Relaxed point defects in GaAlNa2Se4 (I-42m)

Each is one defect in a periodic cell, named by the atoms that it adds and removes. Nearby atoms may have rearranged, and its site needn't be the most stable one. Unless it was free, the lattice is the bulk crystal's, which may come from another functional.

Ga in place of one Se atom (Al6Ga7Na12Se23, charge -3), loosely relaxed in r2SCAN:
48
Lattice="-7.6295 -7.6295 0 -7.6295 7.6295 0 -3.8147 3.8147 -9.5413" pbc="T T T"
Ga -11.136 -3.473 -9.534
Na -7.234 3.574 -9.506
Ga -11.476 3.827 -9.526
Na -11.645 7.999 -9.487
Al -8.12 -0.519 -9.195
Ga -9.753 -2.124 -8.084
Se -10.164 5.108 -7.971
Se -6.369 6.3 -7.999
Se -8.982 8.851 -8.048
Se -8.754 1.524 -7.866
Se -12.745 2.543 -7.904
Se -4.893 2.727 -7.887
Se -13.714 6.562 -7.835
Al -11.07 -3.48 -6.513
Na -11.216 0.079 -6.479
Na -15.129 4.12 -6.501
Al -11.405 3.848 -6.363
Na -7.299 3.828 -6.351
Ga -7.677 7.597 -6.434
Ga -7.51 0.152 -6.319
Na -11.424 7.956 -6.339
Se -10.108 -5.06 -4.792
Se -12.644 -2.481 -4.837
Se -8.834 -1.24 -4.772
Se -14.036 1.237 -4.832
Se -10.168 2.519 -4.774
Se -12.698 5.154 -4.81
Se -8.954 6.278 -4.842
Se -6.304 1.352 -4.599
Na -7.731 -4.01 -3.265
Na -11.645 -0.094 -3.26
Ga -11.503 3.785 -3.167
Ga -3.861 3.769 -3.24
Al -7.694 7.559 -3.226
Na -3.803 -0.173 -3.116
Al -7.633 -0.016 -3.116
Na -7.816 3.812 -3.108
Se -1.423 1.209 -1.771
Se -12.883 2.425 -1.802
Se -6.436 6.202 -1.739
Se -10.201 -2.584 -1.574
Se -9.016 1.235 -1.598
Se -5.143 2.472 -1.619
Se -6.38 -1.347 -1.541
Se -10.344 4.877 -1.409
Na -7.804 -3.944 -0.06
Na -11.666 -0.236 -0.078
Al -3.879 3.722 -0.037

Ga in place of one Se atom (Al6Ga7Na12Se23, charge +2, atomic moments summing to 0.6 μB), loosely relaxed in r2SCAN:
48
Lattice="-7.6295 -7.6295 0 -7.6295 7.6295 0 -3.8147 3.8147 -9.5413" pbc="T T T"
Se -13.887 -1.2 -7.961
Se -8.972 1.277 -8.046
Se -16.476 1.44 -7.968
Se -5.004 2.522 -8.003
Se -12.654 2.579 -7.989
Se -10.116 5.175 -7.967
Se -14.011 6.295 -8.003
Ga -10.199 -3.714 -7.334
Ga -7.711 -0.041 -6.481
Ga -15.215 0.067 -6.359
Al -11.383 3.854 -6.383
Na -7.929 3.934 -6.406
Na -11.406 7.377 -6.427
Na -11.524 0.207 -6.344
Na -14.811 3.775 -6.344
Al -4.758 2.944 -5.7
Se -6.384 1.291 -4.89
Se -8.91 -1.28 -4.794
Se -10.13 2.537 -4.787
Se -12.702 5.143 -4.819
Se -5.22 5.054 -4.77
Se -8.905 6.378 -4.817
Se -13.945 1.333 -4.749
Se -2.673 2.376 -4.696
Na -7.572 -3.813 -3.189
Na -3.792 -0.135 -3.187
Al -15.259 0.012 -3.216
Al -7.655 -0.014 -3.167
Na -11.457 0.119 -3.17
Ga -11.433 3.837 -3.194
Na -7.704 3.885 -3.197
Ga -11.457 -3.734 -3.11
Se -1.347 1.34 -1.719
Se -8.884 1.364 -1.666
Se -10.093 -2.447 -1.618
Se -13.916 -1.231 -1.643
Se -6.284 -1.229 -1.632
Se -12.751 2.538 -1.595
Se -10.133 5.118 -1.593
Se -5.093 2.616 -1.507
Ga -7.514 -7.383 -0.149
Na -7.632 -3.571 -0.075
Na -11.205 0.038 -0.083
Na -3.684 0.127 -0.052
Al -11.44 3.822 -0.054
Na -7.52 3.972 -0.064
Al -11.364 -3.723 -0.01
Ga -7.571 0.096 -0.045

Ga in place of one Se atom (Al6Ga7Na12Se23, charge -2, atomic moments summing to 0.4 μB), loosely relaxed in r2SCAN:
48
Lattice="-7.6295 -7.6295 0 -7.6295 7.6295 0 -3.8147 3.8147 -9.5413" pbc="T T T"
Na -7.343 3.596 -9.515
Ga -11.45 3.848 -9.531
Na -11.633 7.945 -9.496
Al -8.071 -0.47 -9.255
Ga -9.776 -2.194 -8.085
Se -13.936 -1.291 -8.004
Se -10.138 5.126 -7.966
Se -8.928 8.922 -8.035
Se -8.844 1.435 -7.885
Se -12.722 2.557 -7.909
Se -4.961 2.671 -7.9
Se -13.78 6.482 -7.858
Al -11.135 -3.594 -6.475
Ga -15.256 0.005 -6.428
Na -11.264 0.145 -6.4
Al -11.387 3.863 -6.358
Na -15.073 4.053 -6.435
Ga -7.546 0.104 -6.322
Na -7.34 3.826 -6.344
Na -11.426 7.886 -6.344
Se -8.907 6.29 -4.858
Se -10.13 -5.113 -4.778
Se -12.65 -2.473 -4.848
Se -8.852 -1.264 -4.763
Se -14.006 1.271 -4.808
Se -10.149 2.531 -4.767
Se -12.698 5.156 -4.807
Se -6.323 1.333 -4.636
Na -7.748 -3.985 -3.261
Na -11.612 -0.09 -3.254
Ga -11.492 3.795 -3.162
Ga -3.865 3.776 -3.243
Al -7.675 7.571 -3.227
Na -3.818 -0.178 -3.132
Al -7.637 -0.016 -3.125
Na -7.814 3.824 -3.104
Se -1.443 1.207 -1.778
Se -12.874 2.434 -1.768
Se -6.414 6.251 -1.698
Se -10.181 -2.574 -1.599
Se -8.998 1.251 -1.599
Se -5.146 2.517 -1.602
Se -6.368 -1.336 -1.547
Se -10.342 4.896 -1.397
Na -7.794 -3.85 -0.097
Na -11.522 -0.225 -0.122
Ga -7.447 -7.328 -0.022
Al -3.849 3.761 -0.038

Ga in place of one Na atom (Al6Ga7Na11Se24, charge +2), loosely relaxed in r2SCAN:
48
Lattice="-7.6295 -7.6295 0 -7.6295 7.6295 0 -3.8147 3.8147 -9.5413" pbc="T T T"
Al -7.841 7.56 -9.5
Se -10.604 -2.176 -8.246
Se -8.898 1.347 -7.991
Se -16.548 1.427 -8.008
Se -10.189 5.163 -7.988
Se -12.749 2.575 -7.89
Se -6.637 6.142 -7.907
Se -14.045 6.312 -7.947
Se -5.088 2.492 -7.843
Na -11.271 0.36 -6.557
Ga -7.63 0.066 -6.363
Al -11.425 3.887 -6.368
Na -11.447 7.682 -6.376
Al -11.519 -3.669 -6.347
Ga -15.333 0.234 -6.293
Na -7.745 3.672 -6.345
Na -15.069 3.986 -6.228
Se -10.053 -4.994 -4.934
Se -8.903 -1.265 -4.775
Se -6.311 1.335 -4.765
Se -10.088 2.598 -4.805
Se -12.669 5.194 -4.782
Se -8.856 6.403 -4.767
Se -13.908 1.37 -4.746
Se -12.619 -2.408 -4.645
Na -11.299 0.199 -3.357
Ga -11.306 -3.897 -3.205
Na -3.971 -0.114 -3.218
Al -15.076 -0.05 -3.23
Al -7.596 0.014 -3.204
Ga -11.39 3.847 -3.191
Na -7.578 3.795 -3.187
Na -7.283 -3.625 -3.02
Se -1.481 0.978 -1.658
Se -5.124 2.541 -1.663
Se -13.83 -1.303 -1.583
Se -6.304 -1.246 -1.599
Se -8.974 1.232 -1.648
Se -12.709 2.527 -1.64
Se -10.103 5.072 -1.545
Se -9.776 -2.985 -1.278
Ga -8.713 -4.93 -0.005
Al -3.86 -3.817 -0.01
Na -4.02 -0.147 -0.019
Ga -7.658 -0.029 -0.011
Na -11.337 0.157 -0.024
Na -7.878 3.541 -0.014
Ga -7.69 7.346 -0.038

Ga in place of one Na atom (Al6Ga7Na11Se24, charge +1, atomic moments summing to 0.6 μB), relaxed in r2SCAN:
48
Lattice="-7.6295 -7.6295 0 -7.6295 7.6295 0 -3.8147 3.8147 -9.5413" pbc="T T T"
Ga -11.463 11.26 -9.537
Se -10.317 -2.437 -8.049
Se -8.903 1.338 -7.977
Se -16.573 1.359 -7.983
Se -10.173 5.123 -7.967
Se -14.014 6.314 -7.961
Se -6.496 6.251 -7.981
Se -12.744 2.544 -7.918
Se -5.101 2.467 -7.884
Na -11.285 0.213 -6.567
Ga -7.626 0.041 -6.369
Al -11.439 3.845 -6.365
Na -11.431 7.68 -6.377
Al -11.47 -3.784 -6.346
Ga -15.288 0.136 -6.333
Na -7.693 3.72 -6.342
Na -15.185 3.933 -6.259
Se -10.11 -5.08 -4.814
Se -12.704 -2.464 -4.766
Se -8.903 -1.27 -4.766
Se -13.928 1.34 -4.757
Se -6.326 1.314 -4.763
Se -10.123 2.558 -4.789
Se -12.709 5.159 -4.799
Se -8.876 6.38 -4.765
Na -11.353 0.086 -3.312
Ga -11.411 -3.83 -3.206
Na -3.916 -0.06 -3.212
Al -15.151 -0.016 -3.21
Al -7.61 0.017 -3.19
Ga -11.428 3.838 -3.193
Na -7.583 3.828 -3.186
Na -7.411 -3.653 -3.001
Se -13.902 -1.312 -1.602
Se -6.305 -1.255 -1.606
Se -1.384 1.134 -1.598
Se -8.967 1.261 -1.632
Se -12.732 2.528 -1.615
Se -5.156 2.534 -1.64
Se -10.143 5.092 -1.559
Se -10.049 -2.699 -1.475
Ga -8.372 -4.572 -0.014
Al -3.86 -3.816 -0.002
Na -3.959 -0.1 -0.012
Ga -7.65 -0.028 -0.017
Na -11.39 0.068 -0.014
Na -7.806 3.615 -0.015
Al -3.978 3.798 -0.013

Al in place of one Se atom (Al7Ga6Na12Se23, charge +1), loosely relaxed in r2SCAN:
48
Lattice="-7.6295 -7.6295 0 -7.6295 7.6295 0 -3.8147 3.8147 -9.5413" pbc="T T T"
Ga -11.4 3.889 -9.537
Se -13.904 -1.258 -7.962
Se -9.423 0.61 -7.961
Se -16.502 1.353 -7.986
Se -4.824 2.824 -7.978
Se -14.705 5.814 -7.988
Al -9.737 -2.085 -7.907
Se -12.677 2.564 -7.942
Se -10.108 5.151 -7.942
Ga -15.251 0.002 -6.37
Al -11.375 3.859 -6.373
Al -11.183 -3.607 -6.28
Na -15.099 3.455 -6.277
Na -7.343 3.946 -6.321
Na -11.236 7.85 -6.321
Ga -7.831 -0.208 -6.216
Na -11.769 0.183 -6.242
Se -6.398 1.19 -4.912
Se -12.728 5.145 -4.854
Se -12.716 -2.487 -4.76
Se -13.977 1.282 -4.773
Se -10.078 2.561 -4.8
Se -8.9 6.311 -4.788
Se -2.499 2.5 -4.707
Se -9.006 -1.352 -4.517
Na -7.672 -3.834 -3.203
Na -3.873 -0.097 -3.186
Na -11.505 -0.021 -3.181
Ga -11.432 3.847 -3.25
Na -7.665 3.799 -3.175
Ga -3.848 3.797 -3.175
Al -7.641 7.611 -3.2
Al -7.617 0.016 -3.115
Se -12.824 2.478 -1.831
Se -1.337 1.327 -1.748
Se -10.158 -2.555 -1.584
Se -6.312 -1.283 -1.555
Se -13.915 -1.213 -1.637
Se -8.9 1.359 -1.589
Se -5.141 2.54 -1.564
Se -10.248 5.041 -1.414
Ga -7.348 -7.185 -0.09
Na -7.953 -3.687 -0.131
Na -11.239 -0.35 -0.134
Na -3.52 0.166 -0.068
Al -11.672 3.62 -0.14
Na -7.476 4.232 -0.065
Al -3.815 3.805 -0.008

Al in place of one Se atom (Al7Ga6Na12Se23, charge +3), loosely relaxed in r2SCAN:
48
Lattice="-7.6295 -7.6295 0 -7.6295 7.6295 0 -3.8147 3.8147 -9.5413" pbc="T T T"
Al -15.256 0.018 -9.49
Ga -11.162 -3.512 -9.428
Al -9.359 -1.71 -8.806
Se -9.272 0.818 -8.14
Se -4.994 2.626 -8.099
Se -14.487 5.978 -8.094
Se -12.702 2.535 -7.963
Se -10.15 5.117 -7.953
Se -13.938 -1.256 -7.886
Se -16.506 1.372 -7.915
Ga -7.811 -0.139 -6.38
Al -11.434 3.815 -6.395
Ga -15.247 0.043 -6.288
Na -7.842 4.162 -6.296
Na -11.129 7.432 -6.298
Na -11.756 0.054 -6.249
Na -15.187 3.49 -6.248
Al -4.59 3.037 -5.838
Se -6.391 1.234 -5.004
Se -12.752 5.136 -4.857
Se -10.091 2.55 -4.817
Se -8.987 -1.341 -4.719
Se -13.935 1.308 -4.697
Se -2.678 2.342 -4.664
Se -5.249 4.999 -4.723
Se -8.883 6.391 -4.649
Ga -11.309 3.978 -3.322
Al -7.646 -0.017 -3.18
Na -7.593 3.807 -3.156
Na -7.544 -3.776 -3.125
Al -15.199 0.048 -3.073
Na -3.875 0.014 -3.148
Na -11.366 0.082 -3.136
Ga -3.881 3.774 -3.095
Se -8.883 1.346 -1.656
Se -12.692 2.522 -1.7
Se -10.169 -2.547 -1.62
Se -6.319 -1.285 -1.631
Se -10.078 5.206 -1.613
Se -8.806 -6.219 -1.527
Se -13.827 -1.159 -1.497
Se -5.142 2.52 -1.473
Al -11.364 3.879 -0.214
Na -8.068 -3.578 -0.066
Na -11.155 -0.403 -0.078
Ga -7.605 0.038 -0.039
Na -3.563 0.288 -0.025
Na -7.352 4.072 -0.03

Al in place of one Se atom (Al7Ga6Na12Se23, charge -1), relaxed in r2SCAN:
48
Lattice="-7.6295 -7.6295 0 -7.6295 7.6295 0 -3.8147 3.8147 -9.5413" pbc="T T T"
Na -11.486 0.246 -9.525
Na -7.15 3.76 -9.528
Ga -11.502 3.978 -9.535
Se -16.455 1.249 -8.009
Se -8.769 1.688 -7.961
Se -4.791 2.534 -7.965
Se -12.75 2.604 -7.952
Se -14.833 6.026 -7.967
Se -6.278 6.253 -7.958
Al -9.963 -1.977 -7.913
Se -10.367 5.341 -7.915
Al -11.025 -3.804 -6.398
Na -11.541 0.217 -6.382
Na -7.185 3.744 -6.39
Al -11.51 3.928 -6.356
Ga -7.605 7.524 -6.385
Ga -7.897 0.112 -6.31
Na -15.255 3.516 -6.301
Na -11.426 7.809 -6.311
Se -4.995 4.987 -4.856
Se -13.959 1.201 -4.79
Se -6.378 1.234 -4.776
Se -10.232 2.587 -4.807
Se -12.871 5.16 -4.808
Se -8.888 6.22 -4.806
Se -2.448 2.347 -4.659
Se -9.078 -1.172 -4.64
Na -11.576 -0.164 -3.273
Ga -3.815 3.717 -3.204
Ga -11.55 3.849 -3.216
Na -7.638 3.78 -3.245
Al -7.628 7.518 -3.205
Na -7.769 -4.001 -3.124
Na -3.791 -0.081 -3.107
Al -7.689 0.049 -3.125
Se -6.24 6.223 -1.758
Se -1.257 1.164 -1.67
Se -12.948 2.65 -1.664
Se -10.107 -2.628 -1.589
Se -9.021 1.383 -1.614
Se -5.079 2.452 -1.561
Se -6.369 -1.186 -1.524
Se -10.225 5.04 -1.541
Na -11.425 -0.289 -0.112
Na -7.464 4.08 -0.06
Al -4.111 -3.725 -0.024
Ga -14.798 0.201 -0.009
Al -3.752 3.708 -0.014

Al in place of one Se atom (Al7Ga6Na12Se23, charge -3), loosely relaxed in r2SCAN:
48
Lattice="-7.6295 -7.6295 0 -7.6295 7.6295 0 -3.8147 3.8147 -9.5413" pbc="T T T"
Ga -11.156 -3.482 -9.537
Na -7.229 3.603 -9.496
Ga -11.478 3.836 -9.529
Na -11.634 8.006 -9.478
Al -8.063 -0.459 -9.224
Al -9.748 -2.109 -8.093
Se -10.166 5.117 -7.976
Se -6.367 6.302 -7.989
Se -8.979 8.857 -8.043
Se -8.732 1.566 -7.857
Se -12.742 2.545 -7.905
Se -4.898 2.725 -7.883
Se -13.68 6.585 -7.826
Al -11.09 -3.499 -6.476
Na -15.095 4.056 -6.479
Na -11.31 0.099 -6.445
Al -11.4 3.855 -6.365
Ga -7.689 7.589 -6.431
Ga -7.507 0.159 -6.328
Na -7.311 3.825 -6.344
Na -11.419 7.947 -6.337
Se -10.124 -5.084 -4.766
Se -12.671 -2.495 -4.809
Se -8.835 -1.25 -4.794
Se -14.044 1.231 -4.831
Se -10.175 2.514 -4.777
Se -12.7 5.156 -4.813
Se -8.967 6.267 -4.843
Se -6.312 1.35 -4.59
Na -7.751 -4.024 -3.247
Na -11.652 -0.112 -3.243
Ga -11.514 3.777 -3.173
Ga -3.874 3.756 -3.223
Al -7.706 7.547 -3.228
Na -3.824 -0.166 -3.119
Al -7.646 -0.026 -3.126
Na -7.808 3.802 -3.108
Se -1.436 1.191 -1.772
Se -12.896 2.422 -1.811
Se -6.45 6.198 -1.736
Se -10.206 -2.587 -1.572
Se -9.03 1.222 -1.604
Se -5.154 2.468 -1.597
Se -6.39 -1.348 -1.541
Se -10.357 4.869 -1.401
Na -7.803 -3.87 -0.054
Na -11.623 -0.234 -0.078
Al -3.88 3.722 -0.026

Al in place of one Se atom (Al7Ga6Na12Se23, charge +2, atomic moments summing to 0.4 μB), relaxed in r2SCAN:
48
Lattice="-7.6295 -7.6295 0 -7.6295 7.6295 0 -3.8147 3.8147 -9.5413" pbc="T T T"
Al -15.161 -0.05 -9.506
Ga -18.704 3.848 -9.467
Na -7.294 3.921 -9.512
Al -9.593 -1.884 -8.66
Se -4.915 2.403 -8.088
Se -14.732 6.045 -8.072
Se -16.441 1.313 -7.964
Se -8.872 1.575 -8.024
Se -12.713 2.568 -7.979
Se -13.876 -1.332 -7.899
Se -10.26 5.235 -7.913
Ga -7.859 0.099 -6.406
Al -11.497 3.857 -6.368
Na -7.925 4.049 -6.373
Ga -15.207 -0.027 -6.33
Na -11.602 0.05 -6.348
Na -15.162 3.467 -6.288
Na -11.238 7.467 -6.279
Al -4.542 2.982 -5.857
Se -6.299 1.236 -4.936
Se -10.186 2.564 -4.784
Se -5.183 4.967 -4.784
Se -12.847 5.12 -4.822
Se -9.035 -1.168 -4.748
Se -13.924 1.247 -4.716
Se -2.597 2.343 -4.68
Se -8.892 6.342 -4.717
Ga -11.434 3.939 -3.257
Na -11.457 0.122 -3.185
Al -7.659 0.055 -3.174
Na -7.581 3.864 -3.188
Na -7.685 -3.865 -3.144
Al -15.198 -0.045 -3.115
Na -3.74 0.019 -3.077
Ga -3.83 3.771 -3.115
Se -10.085 -2.588 -1.617
Se -13.808 -1.354 -1.646
Se -6.326 -1.18 -1.614
Se -8.931 1.403 -1.65
Se -12.935 2.704 -1.574
Se -10.123 5.137 -1.62
Se -8.777 -6.391 -1.508
Se -5.046 2.467 -1.492
Al -3.928 -3.59 -0.108
Na -7.784 -3.443 -0.061
Na -11.193 -0.395 -0.113
Ga -7.629 0.121 -0.029
Na -7.333 3.911 -0.032

Al in place of one Se atom (Al7Ga6Na12Se23, charge -2, atomic moments summing to 0.2 μB), loosely relaxed in r2SCAN:
48
Lattice="-7.6295 -7.6295 0 -7.6295 7.6295 0 -3.8147 3.8147 -9.5413" pbc="T T T"
Na -7.33 3.608 -9.51
Ga -11.451 3.857 -9.536
Na -11.616 7.946 -9.488
Al -8.033 -0.426 -9.273
Al -9.786 -2.188 -8.092
Se -13.931 -1.286 -7.997
Se -10.14 5.133 -7.97
Se -8.926 8.926 -8.027
Se -8.825 1.469 -7.88
Se -12.724 2.567 -7.909
Se -4.97 2.661 -7.896
Se -13.756 6.504 -7.854
Al -11.157 -3.618 -6.444
Na -11.328 0.18 -6.391
Al -11.385 3.874 -6.358
Na -15.038 4.031 -6.409
Ga -7.635 7.627 -6.423
Ga -7.544 0.112 -6.329
Na -7.346 3.82 -6.345
Na -11.431 7.881 -6.342
Se -8.915 6.28 -4.858
Se -12.674 -2.492 -4.822
Se -8.861 -1.269 -4.783
Se -14.015 1.265 -4.8
Se -10.158 2.528 -4.77
Se -2.523 2.492 -4.753
Se -12.696 5.164 -4.805
Se -6.334 1.332 -4.625
Na -7.769 -4.009 -3.249
Na -11.631 -0.108 -3.246
Ga -11.502 3.79 -3.166
Ga -3.879 3.763 -3.224
Al -7.688 7.558 -3.221
Na -3.837 -0.158 -3.134
Al -7.652 -0.026 -3.133
Na -7.803 3.808 -3.109
Se -1.456 1.194 -1.774
Se -12.881 2.438 -1.763
Se -6.422 6.242 -1.694
Se -10.183 -2.581 -1.594
Se -6.375 -1.335 -1.551
Se -9.015 1.242 -1.605
Se -5.158 2.509 -1.579
Se -10.344 4.892 -1.399
Na -7.78 -3.777 -0.086
Na -11.487 -0.232 -0.116
Ga -7.466 -7.342 -0.023
Al -3.85 3.759 -0.027

Al in place of one Na atom (Al7Ga6Na11Se24, charge +2), loosely relaxed in r2SCAN:
48
Lattice="-7.6295 -7.6295 0 -7.6295 7.6295 0 -3.8147 3.8147 -9.5413" pbc="T T T"
Na -11.676 7.39 -9.531
Al -7.789 7.542 -9.498
Se -10.604 -2.153 -8.253
Se -16.516 1.412 -8.024
Se -8.897 1.355 -7.976
Se -10.167 5.172 -7.984
Se -12.735 2.586 -7.885
Se -6.574 6.147 -7.9
Se -14.036 6.319 -7.946
Se -5.069 2.497 -7.845
Na -11.279 0.368 -6.523
Al -11.503 -3.654 -6.353
Ga -7.62 0.075 -6.357
Al -11.41 3.899 -6.364
Na -11.446 7.686 -6.365
Ga -15.319 0.234 -6.291
Na -7.768 3.694 -6.344
Na -15.065 4.005 -6.231
Se -10.026 -4.991 -4.96
Se -8.882 -1.251 -4.759
Se -6.299 1.348 -4.764
Se -13.886 1.375 -4.751
Se -10.085 2.608 -4.79
Se -12.652 5.212 -4.783
Se -8.83 6.395 -4.766
Se -12.589 -2.404 -4.633
Na -11.289 0.219 -3.332
Ga -11.264 -3.903 -3.213
Al -15.05 -0.053 -3.236
Na -3.951 -0.099 -3.2
Al -7.578 0.032 -3.193
Na -7.551 3.784 -3.178
Ga -11.384 3.866 -3.181
Na -7.262 -3.589 -3.059
Se -1.442 1 -1.675
Se -5.08 2.538 -1.667
Se -13.814 -1.298 -1.579
Se -6.282 -1.228 -1.592
Se -8.953 1.251 -1.633
Se -12.712 2.545 -1.635
Se -10.1 5.082 -1.532
Se -9.708 -3.025 -1.267
Al -8.697 -4.955 -0.013
Al -3.859 -3.805 0
Na -3.97 -0.154 -0.006
Ga -7.638 -0.018 -0.001
Na -11.31 0.143 -0.011
Ga -7.675 7.36 -0.041

Al in place of one Na atom (Al7Ga6Na11Se24, charge +1, atomic moments summing to 0.4 μB), relaxed in r2SCAN:
48
Lattice="-7.6295 -7.6295 0 -7.6295 7.6295 0 -3.8147 3.8147 -9.5413" pbc="T T T"
Al -7.668 0.002 -9.539
Ga -11.449 11.258 -9.529
Se -10.351 -2.39 -8.061
Se -8.89 1.349 -7.974
Se -16.537 1.362 -7.997
Se -10.161 5.136 -7.964
Se -6.459 6.243 -7.986
Se -14.012 6.319 -7.951
Se -5.085 2.467 -7.879
Se -12.738 2.563 -7.904
Na -11.271 0.257 -6.559
Ga -7.619 0.054 -6.362
Al -11.425 3.864 -6.361
Na -11.419 7.689 -6.369
Al -11.457 -3.767 -6.348
Ga -15.266 0.149 -6.333
Na -7.683 3.737 -6.339
Na -15.164 3.95 -6.25
Se -10.087 -5.073 -4.833
Se -8.89 -1.263 -4.758
Se -6.313 1.325 -4.76
Se -13.901 1.351 -4.759
Se -10.1 2.579 -4.786
Se -12.686 5.176 -4.787
Se -8.845 6.392 -4.762
Se -12.673 -2.457 -4.75
Na -11.327 0.117 -3.313
Ga -11.379 -3.84 -3.204
Al -15.12 -0.005 -3.208
Al -7.591 0.024 -3.184
Na -3.899 -0.039 -3.208
Ga -11.409 3.844 -3.184
Na -7.545 3.831 -3.18
Na -7.359 -3.625 -3.005
Se -13.879 -1.298 -1.594
Se -6.283 -1.24 -1.598
Se -1.363 1.148 -1.593
Se -8.951 1.262 -1.626
Se -12.714 2.527 -1.616
Se -5.136 2.531 -1.643
Se -9.973 -2.766 -1.458
Se -10.129 5.094 -1.55
Al -8.406 -4.62 -0.02
Na -3.931 -0.11 -0.007
Ga -7.638 -0.026 -0.007
Na -11.354 0.079 -0.004
Na -7.804 3.617 -0.001
Al -3.952 3.781 -0.015

One Na vacancy (Al16Ga16Na31Se64, charge -1), relaxed in r2SCAN:
127
Lattice="-15.2589 0 0 0 -15.2589 0 -7.6295 -7.6295 12.7217" pbc="T T T"
Al -11.428 -11.45 0
Na -7.629 -11.466 0
Al -3.825 -11.445 -0.001
Na -3.832 -7.628 0.003
Ga -0.001 -7.62 0
Na -15.256 -3.836 0.003
Al -11.433 -3.816 0
Na -7.628 -3.834 0.003
Al -3.823 -3.819 0.002
Ga -15.257 -0.013 0.001
Na -11.419 -0.004 0.002
Se -13.922 -14.036 1.603
Se -6.342 -13.977 1.603
Se -2.589 -12.779 1.577
Se -10.133 -12.74 1.58
Se -5.122 -10.156 1.575
Se -12.666 -10.113 1.571
Se -8.912 -8.918 1.604
Se -1.337 -8.854 1.603
Se -13.971 -6.323 1.608
Se -6.343 -6.331 1.608
Se -10.146 -5.106 1.584
Se -2.532 -5.11 1.577
Se -12.723 -2.523 1.573
Se -5.111 -2.527 1.582
Se -8.913 -1.305 1.609
Se -1.282 -1.314 1.608
Na -15.257 -11.442 2.213
Al -15.242 -15.284 3.18
Na -11.449 -15.266 3.184
Al -7.626 -15.267 3.186
Na -3.818 -15.266 3.182
Na -7.615 -11.454 3.18
Ga -3.833 -11.454 3.18
Ga -11.421 -11.433 3.18
Al -15.274 -7.609 3.18
Na -11.457 -7.619 3.182
Al -7.63 -7.628 3.185
Na -3.827 -7.618 3.181
Na -15.246 -3.823 3.182
Ga -11.438 -3.809 3.186
Ga -3.817 -3.82 3.185
Na -7.62 -3.815 3.314
Se -16.557 -13.995 4.737
Se -8.926 -13.969 4.745
Se -13.959 -8.892 4.741
Se -17.776 -17.784 4.778
Se -10.152 -17.786 4.8
Se -13.965 -16.57 4.771
Se -6.338 -16.544 4.776
Se -12.703 -12.748 4.771
Se -5.126 -12.73 4.797
Se -10.129 -10.158 4.796
Se -17.815 -10.137 4.77
Se -6.331 -8.921 4.751
Se -16.55 -6.319 4.767
Se -8.917 -6.344 4.769
Se -12.74 -5.103 4.78
Se -5.103 -5.101 4.8
Na -15.259 -11.442 5.972
Al -19.062 -19.062 6.366
Ga -15.27 -15.265 6.354
Na -11.443 -15.256 6.366
Ga -7.644 -15.246 6.367
Na -3.816 -15.239 6.355
Al -11.432 -11.458 6.356
Na -7.643 -11.444 6.366
Al -3.823 -11.428 6.356
Ga -15.247 -7.62 6.356
Na -11.443 -7.621 6.355
Ga -7.612 -7.636 6.366
Na -3.815 -7.609 6.359
Na -15.269 -3.814 6.362
Al -11.451 -3.824 6.367
Na -7.629 -19.068 6.755
Se -12.754 -17.78 7.923
Se -17.784 -12.732 7.92
Se -10.152 -12.741 7.948
Se -12.73 -10.156 7.919
Se -5.104 -10.147 7.945
Se -17.762 -5.109 7.924
Se -5.071 -17.771 7.951
Se -16.548 -16.554 7.97
Se -8.927 -16.522 7.981
Se -13.967 -13.974 7.95
Se -6.341 -13.944 7.955
Se -16.547 -8.918 7.951
Se -8.915 -8.94 7.954
Se -6.326 -6.366 7.982
Se -13.967 -6.333 7.971
Se -10.181 -5.116 7.954
Na -15.257 -11.449 9.41
Ga -19.053 -19.093 9.54
Na -15.258 -19.065 9.54
Ga -11.464 -19.057 9.54
Na -19.061 -15.273 9.533
Al -15.25 -15.257 9.535
Na -11.445 -15.263 9.547
Al -7.614 -15.238 9.543
Ga -19.066 -11.447 9.537
Ga -11.449 -11.441 9.538
Na -7.634 -11.432 9.548
Al -7.637 -7.653 9.543
Na -19.063 -7.645 9.541
Al -15.26 -7.636 9.535
Na -11.447 -7.639 9.531
Na -7.623 -19.078 10.525
Se -8.965 -21.669 11.118
Se -16.548 -21.609 11.117
Se -20.296 -20.414 11.146
Se -12.753 -20.359 11.142
Se -17.76 -17.795 11.142
Se -10.215 -17.742 11.146
Se -21.549 -16.482 11.122
Se -13.965 -16.544 11.118
Se -16.546 -13.966 11.109
Se -8.92 -13.953 11.114
Se -20.353 -12.733 11.146
Se -12.742 -12.734 11.142
Se -17.766 -10.162 11.143
Se -10.159 -10.16 11.15
Se -21.595 -8.939 11.117
Se -13.969 -8.931 11.111
Na -19.05 -15.26 12.718
Ga -15.257 -15.255 12.72
Ga -15.259 -7.643 12.72
Na -11.465 -7.629 12.72
